Relaxed crystal structures

NiB8 (R-3m), relaxed in r2SCAN:
{"group": "R-3m", "cell": {"a": 2.902, "c": 25.503}, "sites": [["Ni", "3a", 0, 0, 0], ["B", "6c", 0, 0, 0.0802], ["B", "6c", 0, 0, 0.1522], ["B", "6c", 0, 0, 0.2191], ["B", "6c", 0, 0, 0.2825]]}

NiB8 (Pm), relaxed in r2SCAN:
{"group": "Pm", "cell": {"a": 5.824, "b": 10.318, "c": 8.182, "beta": 90.38}, "sites": [["Ni", "1b", 0.25, 0.5, 0.25], ["Ni", "1b", 0.7398, 0.5, 0.1958], ["Ni", "1a", 0.2859, 0, 0.6745], ["Ni", "1a", 0.7814, 0, 0.8204], ["Ni", "1b", 0.1446, 0.5, 0.5641], ["Ni", "1a", 0.2885, 1, 1.0622], ["Ni", "1a", 0.7858, 0, 0.4359], ["B", "2c", 0.1282, 0.3135, 0.8307], ["B", "2c", 0.8104, 0.3145, 0.8355], ["B", "2c", 0.1342, 0.1898, 0.164], ["B", "2c", 0.8152, 0.1898, 0.1649], ["B", "2c", 0.2183, 0.3327, 0.0396], ["B", "2c", 0.7261, 0.3317, 0.042], ["B", "2c", 0.2149, 0.1747, 0.9545], ["B", "2c", 0.7198, 0.174, 0.9552], ["B", "2c", -0.0258, 0.3395, 0.1681], ["B", "2c", -0.0342, 0.1684, 0.8314], ["B", "2c", -0.028, 0.4177, 0.9621], ["B", "2c", -0.0336, 0.0876, 0.0322], ["B", "2c", -0.0468, 0.4116, 0.3795], ["B", "2c", -0.0306, 0.091, 0.6241], ["B", "2c", 0.3083, 0.3155, 0.6641], ["B", "2c", 0.6323, 0.3129, 0.6697], ["B", "2c", 0.3127, 0.1906, 0.3327], ["B", "2c", 0.6335, 0.193, 0.3332], ["B", "2c", 0.2254, 0.3298, 0.4526], ["B", "2c", 0.7223, 0.3321, 0.4611], ["B", "2c", 0.217, 0.1736, 0.5424], ["B", "2c", 0.7142, 0.1764, 0.5453], ["B", "2c", 0.4732, 0.3424, 0.3366], ["B", "2c", 0.4655, 0.1687, 0.6681], ["B", "2c", 0.4807, 0.4165, 0.5378], ["B", "2c", 0.4651, 0.089, 0.4655], ["B", "2c", 0.4693, 0.3937, 0.1152], ["B", "2c", 0.4687, 0.0908, 0.8751]]}

NiB8 (C2/m), relaxed in r2SCAN:
{"group": "C2/m", "cell": {"a": 8.454, "b": 4.907, "c": 25.72, "beta": 90.8}, "sites": [["Ni", "4i", 0.0039, 0, 0.4263], ["Ni", "4i", 0.4939, 0, 0.4318], ["Ni", "8j", 0.2473, 0.253, 0.4527], ["B", "4i", 0.1071, 0, 0.5013], ["B", "4i", 0.1205, 0, 0.6878], ["B", "4i", 0.1211, 0, 0.0528], ["B", "4i", 0.1439, 0, 0.1739], ["B", "4i", 0.1923, 0, 0.6222], ["B", "4i", 0.1962, 0, 0.9881], ["B", "4i", 0.2195, 0, 0.1093], ["B", "4i", 0.3863, 0, 0.4987], ["B", "4i", 0.4392, 0, 0.728], ["B", "4i", 0.4607, 0, 0.2154], ["B", "4i", 0.4634, 0, 0.8494], ["B", "4i", 0.4837, 0, 0.3382], ["B", "8j", 0.057, 0.1776, 0.9471], ["B", "8j", 0.0609, 0.2059, 0.826], ["B", "8j", 0.0832, 0.205, 0.3127], ["B", "8j", 0.0988, 0.2939, 0.0118], ["B", "8j", 0.1024, 0.3225, 0.8906], ["B", "8j", 0.1285, 0.306, 0.378], ["B", "8j", 0.2172, 0.3225, 0.7851], ["B", "8j", 0.2176, 0.295, 0.6649], ["B", "8j", 0.2375, 0.3235, 0.2712], ["B", "8j", 0.2415, 0.294, 0.1504]]}

NiB8 (P-1), relaxed in r2SCAN:
{"group": "P-1", "cell": {"a": 4.915, "b": 5.035, "c": 31.759, "alpha": 60.11, "beta": 92.27, "gamma": 60.86}, "sites": [["Ni", "2i", 0.593, -0.4482, 0.4295], ["Ni", "2i", 0.0679, -0.4428, 0.4295], ["Ni", "2i", -0.036, -0.1848, 0.4847], ["Ni", "2i", 0.4694, -0.1965, 0.4876], ["B", "2i", 0.1679, -0.1065, 0.4329], ["B", "2i", 0.513, 0.178, 0.4337], ["B", "2i", 0.0203, -0.0132, 0.0543], ["B", "2i", 0.232, -0.4349, 0.058], ["B", "2i", 0.3743, -0.1435, 0.0347], ["B", "2i", -0.2132, -0.1438, 0.0347], ["B", "2i", 0.0091, 0.3358, -0.0016], ["B", "2i", -0.3456, 0.3358, -0.0016], ["B", "2i", 0.0493, 0.0075, 0.2111], ["B", "2i", 0.2619, -0.416, 0.2153], ["B", "2i", 0.4043, -0.1242, 0.1919], ["B", "2i", -0.1837, -0.1244, 0.1919], ["B", "2i", 0.0384, 0.356, 0.1554], ["B", "2i", -0.3164, 0.3561, 0.1554], ["B", "2i", 0.0096, 0.0324, 0.1029], ["B", "2i", -0.2024, 0.4546, 0.0991], ["B", "2i", -0.3447, 0.1631, 0.1225], ["B", "2i", 0.243, 0.1633, 0.1225], ["B", "2i", 0.0205, -0.3163, 0.1587], ["B", "2i", 0.3754, -0.3164, 0.1588], ["B", "2i", 0.0892, 0.0089, 0.3701], ["B", "2i", 0.2972, -0.4111, 0.3713], ["B", "2i", 0.4475, -0.1029, 0.3475], ["B", "2i", -0.1707, -0.1028, 0.3475], ["B", "2i", 0.069, 0.3723, 0.3129], ["B", "2i", -0.2843, 0.3721, 0.313], ["B", "2i", 0.0384, 0.0531, 0.2595], ["B", "2i", -0.1734, 0.4752, 0.2564], ["B", "2i", -0.3148, 0.1855, 0.279], ["B", "2i", 0.2688, 0.1856, 0.279], ["B", "2i", 0.0471, -0.2945, 0.3148], ["B", "2i", 0.405, -0.295, 0.3149]]}

NiB8 (P-1), relaxed in r2SCAN:
{"group": "P-1", "cell": {"a": 4.839, "b": 5.04, "c": 22.164, "alpha": 90.38, "beta": 90.64, "gamma": 61.38}, "sites": [["Ni", "1b", 0, 0, 0.5], ["Ni", "2i", 0.3284, 0.2685, 0.4969], ["Ni", "2i", 0.7088, 0.0696, 0.408], ["Ni", "2i", 0.2721, -0.1473, 0.4048], ["B", "2i", 0.2179, 0.4404, 0.4064], ["B", "2i", 0.7569, 0.6439, 0.4076], ["B", "2i", 0.5428, 0.4738, 0.453], ["B", "2i", 0.9663, 0.3165, 0.4427], ["B", "2i", 0.7263, 0.5634, 0.1532], ["B", "2i", 0.9284, 0.159, 0.1577], ["B", "2i", 0.1283, 0.3501, 0.1309], ["B", "2i", 0.5349, 0.3494, 0.1309], ["B", "2i", 0.8469, 0.6731, 0.0889], ["B", "2i", 0.489, 0.6732, 0.089], ["B", "2i", 0.9383, 0.126, 0.028], ["B", "2i", 0.7362, 0.5303, 0.0241], ["B", "2i", 0.536, 0.3397, 0.0508], ["B", "2i", 0.1293, 0.34, 0.0508], ["B", "2i", 0.8173, 0.0165, 0.0925], ["B", "2i", 0.1752, 0.0166, 0.0925], ["B", "2i", 0.3784, 0.247, 0.3371], ["B", "2i", 0.5956, 0.8344, 0.3381], ["B", "2i", 0.8019, 0.0409, 0.3124], ["B", "2i", 0.1852, 0.0315, 0.3106], ["B", "2i", 0.5058, 0.3612, 0.2713], ["B", "2i", 0.1492, 0.3611, 0.2715], ["B", "2i", 0.6021, 0.8151, 0.209], ["B", "2i", 0.3967, 0.221, 0.2061], ["B", "2i", 0.1991, 0.0268, 0.2315], ["B", "2i", 0.787, 0.0308, 0.2324], ["B", "2i", 0.4786, 0.7025, 0.2722], ["B", "2i", 0.8359, 0.7056, 0.2737]]}

NiB8 (C2/m), relaxed in r2SCAN:
{"group": "C2/m", "cell": {"a": 8.888, "b": 4.903, "c": 25.067, "beta": 92.3}, "sites": [["Ni", "8j", 0.7434, 0.2509, 0.4413], ["Ni", "4i", -0.0147, 0, 0.4452], ["Ni", "4i", 0.5015, 0, 0.4464], ["B", "4i", 0.8489, 0, 0.5014], ["B", "4i", 0.6543, 0, 0.501], ["B", "4i", 0.1153, 0, 0.0555], ["B", "4i", 0.9139, 0, 0.059], ["B", "8j", 0.0062, 0.2943, 0.0354], ["B", "8j", 0.1642, 0.178, 0.9985], ["B", "4i", 0.478, 0, 0.2154], ["B", "4i", 0.2768, 0, 0.2195], ["B", "8j", 0.369, 0.2945, 0.1957], ["B", "8j", 0.527, 0.178, 0.1586], ["B", "4i", 0.2475, 0, 0.1049], ["B", "4i", 0.4489, 0, 0.1012], ["B", "8j", 0.3566, 0.2944, 0.1249], ["B", "8j", 0.1987, 0.1781, 0.1618], ["B", "4i", 0.8341, 0, 0.3771], ["B", "4i", 0.6308, 0, 0.3785], ["B", "8j", 0.7299, 0.3088, 0.3547], ["B", "8j", 0.8893, 0.1763, 0.3193], ["B", "4i", 0.6097, 0, 0.2647], ["B", "4i", 0.8128, 0, 0.2616], ["B", "8j", 0.7196, 0.2927, 0.2846], ["B", "8j", 0.5603, 0.1785, 0.3212]]}

NiB8 (P-1), relaxed in r2SCAN:
{"group": "P-1", "cell": {"a": 4.903, "b": 5.037, "c": 31.161, "alpha": 55.97, "beta": 86.54, "gamma": 61.27}, "sites": [["Ni", "2i", 0.4664, -0.3944, 0.4331], ["Ni", "2i", 0.003, -0.4814, 0.4586], ["Ni", "2i", -0.0494, 0.1501, 0.4236], ["Ni", "2i", 0.4896, -0.0081, 0.4601], ["B", "2i", 0.7236, -0.6277, 0.5086], ["B", "2i", 0.799, 0.0518, 0.4897], ["B", "2i", -0.0123, -0.0208, 0.0561], ["B", "2i", 0.1962, -0.4417, 0.0598], ["B", "2i", 0.3533, -0.1472, 0.0358], ["B", "2i", -0.2341, -0.1495, 0.0359], ["B", "2i", 0.0108, 0.3357, -0.0016], ["B", "2i", -0.3447, 0.3356, -0.0016], ["B", "2i", -0.0787, -0.0248, 0.2185], ["B", "2i", 0.1295, -0.4452, 0.2221], ["B", "2i", 0.2888, -0.1536, 0.1985], ["B", "2i", -0.3011, -0.1504, 0.1979], ["B", "2i", -0.0547, 0.3318, 0.1609], ["B", "2i", -0.4108, 0.3331, 0.1607], ["B", "2i", -0.0533, 0.0182, 0.1062], ["B", "2i", -0.2611, 0.4387, 0.1026], ["B", "2i", -0.4198, 0.146, 0.1263], ["B", "2i", 0.1693, 0.1448, 0.1268], ["B", "2i", -0.0774, -0.3375, 0.1638], ["B", "2i", 0.2788, -0.339, 0.164], ["B", "2i", -0.1218, -0.0328, 0.3798], ["B", "2i", 0.0986, -0.4584, 0.3853], ["B", "2i", 0.2358, -0.1382, 0.3564], ["B", "2i", -0.3637, -0.1613, 0.3628], ["B", "2i", -0.117, 0.3347, 0.3222], ["B", "2i", -0.4677, 0.3293, 0.3232], ["B", "2i", -0.1164, 0.0147, 0.2686], ["B", "2i", -0.3266, 0.4376, 0.2647], ["B", "2i", -0.4771, 0.136, 0.2901], ["B", "2i", 0.1062, 0.1534, 0.2866], ["B", "2i", -0.1321, -0.3466, 0.3277], ["B", "2i", 0.2216, -0.3376, 0.3251]]}

NiB8 (P-1), relaxed in r2SCAN:
{"group": "P-1", "cell": {"a": 4.903, "b": 4.892, "c": 25.75, "alpha": 90.64, "beta": 87.29, "gamma": 120.22}, "sites": [["Ni", "2i", 0.3358, 0.9069, 0.4376], ["Ni", "2i", 0.3824, 0.4476, 0.4542], ["Ni", "2i", 0.8739, 0.9498, 0.4241], ["Ni", "2i", 0.8293, 0.3859, 0.4627], ["B", "2i", 0.3824, 0.1179, 0.5076], ["B", "2i", -0.0264, 0.8105, 0.494], ["B", "2i", 0.1028, 0.8769, 0.0529], ["B", "2i", 0.1034, 0.2329, 0.0528], ["B", "2i", 0.7474, 0.8766, 0.0528], ["B", "2i", 0.8008, 0.1953, 0.0117], ["B", "2i", 0.7996, 0.6056, 0.0119], ["B", "2i", 0.3893, 0.1959, 0.0118], ["B", "2i", 0.3889, 0.5293, 0.2149], ["B", "2i", 0.3894, 0.885, 0.2152], ["B", "2i", 0.0338, 0.5292, 0.2152], ["B", "2i", 0.0867, 0.848, 0.174], ["B", "2i", 0.0855, 0.2581, 0.174], ["B", "2i", 0.6755, 0.8487, 0.174], ["B", "2i", 0.4852, 0.4575, 0.1504], ["B", "2i", 0.4864, 0.0472, 0.1505], ["B", "2i", 0.8966, 0.4568, 0.1505], ["B", "2i", 0.1831, 0.776, 0.1094], ["B", "2i", 0.1825, 0.42, 0.1094], ["B", "2i", 0.5385, 0.7763, 0.1094], ["B", "2i", 0.6862, 0.1865, 0.3789], ["B", "2i", 0.68, 0.5518, 0.3782], ["B", "2i", 0.3123, 0.1863, 0.378], ["B", "2i", 0.3725, 0.5044, 0.3353], ["B", "2i", 0.3715, 0.9109, 0.3369], ["B", "2i", 0.9639, 0.5047, 0.3361], ["B", "2i", 0.772, 0.1112, 0.3128], ["B", "2i", 0.7732, 0.7032, 0.3124], ["B", "2i", 0.1833, 0.1116, 0.3124], ["B", "2i", 0.47, 0.4283, 0.2712], ["B", "2i", 0.47, 0.0751, 0.2715], ["B", "2i", 0.8238, 0.4288, 0.2717]]}

NiB8 (P-1), relaxed in r2SCAN:
{"group": "P-1", "cell": {"a": 4.887, "b": 5.045, "c": 32.902, "alpha": 56.56, "beta": 91.74, "gamma": 60.87}, "sites": [["Ni", "2i", 0.7848, 0.4324, 0.4271], ["Ni", "2i", 0.3215, 0.3433, 0.4528], ["Ni", "2i", 1.2755, -0.0193, 0.4175], ["Ni", "2i", 0.8309, 0.381, 0.5053], ["B", "2i", 0.7692, -0.1705, 0.4359], ["B", "2i", 0.196, -0.0181, 0.4976], ["B", "2i", 0.0368, -0.0493, 0.0554], ["B", "2i", 0.2494, -0.4721, 0.0591], ["B", "2i", 0.3856, -0.1661, 0.0353], ["B", "2i", -0.2037, -0.1669, 0.0355], ["B", "2i", 0.0091, 0.3367, -0.0016], ["B", "2i", -0.3465, 0.3361, -0.0015], ["B", "2i", 0.1132, -0.1364, 0.2159], ["B", "2i", 0.3255, -0.5588, 0.2195], ["B", "2i", 0.4654, -0.2567, 0.1963], ["B", "2i", -0.1287, -0.2496, 0.1955], ["B", "2i", 0.087, 0.2494, 0.1591], ["B", "2i", -0.2697, 0.2509, 0.1588], ["B", "2i", 0.0412, -0.0365, 0.105], ["B", "2i", -0.1708, 0.386, 0.1014], ["B", "2i", -0.3095, 0.0826, 0.1248], ["B", "2i", 0.2826, 0.0784, 0.1254], ["B", "2i", 0.067, -0.4212, 0.1618], ["B", "2i", 0.424, -0.423, 0.1621], ["B", "2i", 0.2289, -0.2327, 0.3765], ["B", "2i", 0.4515, -0.6682, 0.3808], ["B", "2i", 0.5558, -0.3221, 0.3517], ["B", "2i", -0.035, -0.3575, 0.3607], ["B", "2i", 0.1707, 0.1702, 0.3179], ["B", "2i", -0.1744, 0.1564, 0.3203], ["B", "2i", 0.1214, -0.1219, 0.2653], ["B", "2i", -0.0914, 0.3005, 0.2616], ["B", "2i", -0.2169, -0.0159, 0.2876], ["B", "2i", 0.3632, 0.0051, 0.283], ["B", "2i", 0.1584, -0.5142, 0.3234], ["B", "2i", 0.5112, -0.5028, 0.3206]]}

NiB8 (Imma), relaxed in r2SCAN:
{"group": "Imma", "cell": {"a": 5.702, "b": 9.207, "c": 5.1}, "sites": [["Ni", "4e", 0, 0.25, 0.051], ["B", "8h", 0, 0.1443, 0.6958], ["B", "8i", 0.1525, 0.25, 0.4283], ["B", "16j", 0.2261, 0.0797, 0.9198]]}
